Relaxed structures from a DFT study of S substituting for Ni at the metastable form of the coincidence interface of Si-terminated NiSi2(111) with O-terminated α-quartz SiO2(0001)

They can include metastable forms and reference structures, such as a clean host or a free molecule. Learned potentials proposed many of the starting structures, and made any amorphous part.

A slab (Ni37O48Si94, net moment 3.8 μB), relaxed in r2SCAN with the first 33 atoms held:
179
Lattice="9.52 3.2978 0 -7.616 6.5957 0 0 0 39.92" pbc="T T F"
Si -4.725 6.438 15.118
Si 0.007 7.894 15.111
Si -1.216 3.281 15.294
Si 3.422 4.505 15.457
O 3.299 1.285 15.722
O 0.062 6.481 15.89
O -1.65 4.631 16.091
O -0.281 2.346 16.247
O 0.057 9.114 16.187
O -5.008 5.403 16.331
O 2.869 5.795 16.277
O 3.897 3.492 16.68
Si -0.904 5.771 17.042
Si 3.814 1.872 17.183
Si 0.181 2.374 17.831
Si 2.185 5.782 17.799
Si 0.182 8.958 17.827
Si -5.48 5.61 17.904
Si 5.989 5.664 18.043
Ni -1.783 7.681 18.413
Ni 2.107 1.283 18.648
Ni 0.314 4.602 18.624
Ni 4.049 4.513 18.654
Ni 2.094 7.889 18.708
Ni -3.618 4.494 18.822
Ni 7.812 4.509 18.758
Si 5.904 3.304 19.25
Si 0.221 0.179 19.264
Si 2.149 3.438 19.348
Si -1.619 3.474 19.327
Si -3.626 6.698 19.329
Si 3.986 6.716 19.282
Si 0.19 6.78 19.31
O 2.369 9.022 6.499
O -2.161 7.375 6.633
O 0.921 4.12 6.865
O 5.606 5.743 6.883
O 2.717 2.308 7.579
O 7.407 3.975 7.665
O -0.722 0.843 8.047
Si 1.935 9.234 8.041
O 4.071 2.455 8.071
Si 1.76 3.573 8.132
Si -2.754 7.575 8.122
Si 6.479 5.285 8.163
O -3.747 6.402 8.601
O 0.893 8.162 8.634
O -2.022 3.089 8.763
O 2.733 4.646 8.853
O -6.347 6.035 9.072
O 0.669 3.003 9.19
O 5.407 4.816 9.289
O -1.659 7.823 9.288
Si -4.888 6.229 9.723
Si -0.812 3.176 9.826
Si -0.18 8.154 9.831
Si 3.93 4.667 9.936
O -0.833 4.638 10.507
O 2.665 0.956 10.649
O 7.409 2.966 10.63
O -4.491 4.941 10.63
O 3.83 3.352 10.873
O 3.708 5.95 10.894
O 0.283 7.015 10.877
O -1.077 2.08 10.984
Si 3.142 2.121 11.642
Si -0.283 5.692 11.583
Si 7.877 4.062 11.708
Si 4.318 7.218 11.66
O 3.104 8.004 12.362
O 1.822 2.608 12.459
O 0.938 5.093 12.478
O -1.552 6.09 12.499
O 4.265 1.531 12.644
O 9.081 3.496 12.616
O 6.616 4.41 12.677
O 5.369 6.721 12.802
Si 1.166 3.764 13.372
Si -2.432 7.06 13.414
Si 2.333 8.978 13.363
Si 5.896 5.462 13.666
O -0.31 3.441 13.964
O -3.429 6.056 14.233
O 1.319 8.034 14.207
O -6.096 6.473 14.271
O -1.41 7.941 14.333
O 4.644 4.796 14.465
O 2.167 3.958 14.629
O -2.599 2.599 14.844
Si -1.709 7.784 20.762
Si 2.131 1.246 20.898
Si 0.261 4.538 20.887
Si 4.041 4.47 20.882
Si 2.126 7.826 20.936
Si 7.848 4.533 20.963
Si -3.537 4.551 21.003
Ni 0.227 0.136 21.734
Ni 5.947 3.38 21.676
Ni -3.589 6.747 21.738
Ni 0.205 6.738 21.721
Ni 4.053 6.685 21.68
Ni -1.634 3.431 21.752
Ni 2.146 3.435 21.762
Si -5.485 5.61 22.428
Si 2.119 5.638 22.44
Si 5.962 5.597 22.43
Si 0.253 2.326 22.466
Si 4.043 2.327 22.461
Si -1.678 5.642 22.46
Si 0.228 8.921 22.459
Si 0.223 0.124 24.04
Si -1.653 3.433 24.041
Si 2.15 3.435 24.047
Si 5.943 3.415 23.996
Si -3.58 6.734 24.026
Si 0.212 6.733 24.025
Si 4.041 6.706 24.006
Ni 0.254 2.325 24.804
Ni 4.054 2.33 24.806
Ni -5.48 5.601 24.768
Ni -1.692 5.638 24.801
Ni 2.119 5.645 24.8
Ni 5.958 5.613 24.776
Ni 0.211 8.924 24.817
Si 2.155 1.208 25.541
Si 0.21 4.532 25.549
Si 4.036 4.529 25.535
Si -3.577 4.513 25.57
Si 7.864 4.529 25.571
Si -1.683 7.821 25.609
Si 2.128 7.841 25.569
Si 0.258 2.331 27.123
Si 4.063 2.319 27.137
Si -5.46 5.598 27.118
Si -1.697 5.646 27.136
Si 5.96 5.605 27.126
Si 2.117 5.652 27.139
Si 0.207 8.926 27.158
Ni 2.18 1.191 27.832
Ni 0.184 4.546 27.847
Ni 4.035 4.515 27.826
Ni -3.564 4.501 27.897
Ni 7.896 4.537 27.883
Ni 2.131 7.862 27.879
Ni -1.697 7.816 27.957
Si 2.114 3.436 28.561
Si 4.023 6.698 28.63
Si 0.28 0.137 28.728
Si -1.685 3.42 28.739
Si 5.941 3.445 28.672
Si 0.23 6.758 28.691
Si -3.555 6.665 28.791
Si 2.272 1.302 30.125
Si 7.93 4.493 30.229
Si 0.131 4.633 30.201
Si -3.605 4.43 30.313
Si 4.018 4.404 30.289
Si 2.137 7.854 30.27
Si -1.799 7.867 30.477
Ni 1.969 3.53 30.744
Ni 3.985 6.616 30.823
Ni 6.039 3.506 30.907
Ni 0.441 0.169 31.038
Ni 0.233 6.807 30.951
Ni -1.689 3.39 31.071
Ni -3.622 6.506 31.122
Ni 3.929 2.318 31.374
Si 0.19 2.327 31.779
Si 0.25 8.968 31.779
Si 2.048 5.575 31.913
Si -1.604 5.666 31.863
Si -5.501 5.356 31.969
Si 5.748 5.542 31.951
Si 2.377 1.22 32.643
Ni 1.569 3.5 33.075
Si 3.861 6.58 33.241
Si -1.84 2.264 33.348
Si 9.191 3.563 33.398
Si -0.56 4.176 33.395
